Relaxed structures: F-43m TiCoSb(110) on P3121 B2O3(01-11)

3 cells of TiCoSb(110) on 2 of B2O3(01-11), with [1-10] along [2-1-10]; the film is strained by +4.7% and +2.8% in the plane and −2.6% along its normal. The learned potential PET-MAD placed the film on the substrate, for up to three pairs of terminations. DFT then relaxed up to 6 Å on each side of the interface, with the rest of the substrate held and the rest of the film rigid, and the same atoms of each slab alone.

The strained slab of F-43m TiCoSb(110) alone (33 Co, 33 Sb and 33 Ti atoms), relaxed in r2SCAN+rVV10:
99
Lattice="4.3238 0 0 0 18.0125 0 0 0 33.6" pbc="T T F"
Sb 0.918 2.752 6.595
Sb 0.918 8.757 6.595
Sb 0.918 14.761 6.595
Co 3.08 4.278 6.972
Ti 0.918 5.751 6.952
Co 3.08 10.282 6.972
Ti 0.918 11.755 6.952
Co 3.08 16.286 6.972
Ti 0.918 17.759 6.952
Co 0.918 1.25 8.749
Ti 3.08 2.906 8.701
Co 0.918 7.255 8.749
Ti 3.08 8.91 8.701
Co 0.918 13.259 8.749
Ti 3.08 14.914 8.701
Sb 3.08 5.922 8.825
Sb 3.08 11.926 8.825
Sb 3.08 17.93 8.825
Sb 0.918 2.874 10.756
Co 3.08 4.332 10.798
Ti 0.919 5.837 10.795
Sb 0.918 8.878 10.756
Co 3.08 10.337 10.798
Ti 0.919 11.841 10.795
Sb 0.918 14.882 10.756
Co 3.08 16.341 10.798
Ti 0.919 17.845 10.795
Co 0.921 1.324 12.782
Ti 3.079 2.869 12.783
Sb 3.081 5.894 12.781
Co 0.921 7.328 12.782
Ti 3.079 8.874 12.783
Sb 3.081 11.898 12.781
Co 0.921 13.332 12.782
Ti 3.079 14.878 12.783
Sb 3.081 17.902 12.781
Sb 0.919 2.892 14.792
Co 3.083 4.326 14.793
Ti 0.917 5.872 14.794
Sb 0.919 8.896 14.792
Co 3.083 10.33 14.793
Ti 0.917 11.876 14.794
Sb 0.919 14.9 14.792
Co 3.083 16.334 14.793
Ti 0.917 17.88 14.794
Co 0.921 1.324 16.804
Ti 3.079 2.869 16.805
Sb 3.081 5.894 16.803
Co 0.921 7.328 16.804
Ti 3.079 8.874 16.805
Sb 3.081 11.898 16.803
Co 0.921 13.332 16.804
Ti 3.079 14.878 16.805
Sb 3.081 17.902 16.803
Sb 0.919 2.892 18.814
Co 3.083 4.326 18.815
Ti 0.917 5.872 18.816
Sb 0.919 8.896 18.814
Co 3.083 10.33 18.815
Ti 0.917 11.876 18.816
Sb 0.919 14.9 18.814
Co 3.083 16.334 18.815
Ti 0.917 17.88 18.816
Co 0.921 1.324 20.826
Ti 3.079 2.869 20.827
Sb 3.081 5.894 20.825
Co 0.921 7.328 20.826
Ti 3.079 8.874 20.827
Sb 3.081 11.898 20.825
Co 0.921 13.332 20.826
Ti 3.079 14.878 20.827
Sb 3.081 17.902 20.825
Sb 0.917 2.882 22.842
Co 3.08 4.321 22.799
Ti 0.918 5.86 22.806
Sb 0.917 8.886 22.842
Co 3.08 10.325 22.799
Ti 0.918 11.864 22.806
Sb 0.917 14.89 22.842
Co 3.08 16.329 22.799
Ti 0.918 17.869 22.806
Co 0.916 1.265 24.834
Sb 3.078 5.894 24.788
Co 0.916 7.269 24.834
Sb 3.078 11.898 24.788
Co 0.916 13.273 24.834
Sb 3.078 17.902 24.788
Ti 3.081 2.877 24.89
Ti 3.081 8.881 24.89
Ti 3.081 14.886 24.89
Co 3.081 4.257 26.634
Co 3.081 10.261 26.634
Co 3.081 16.265 26.634
Ti 0.917 5.792 26.665
Ti 0.917 11.796 26.665
Ti 0.917 17.8 26.665
Sb 0.917 2.818 26.973
Sb 0.917 8.822 26.973
Sb 0.917 14.826 26.973
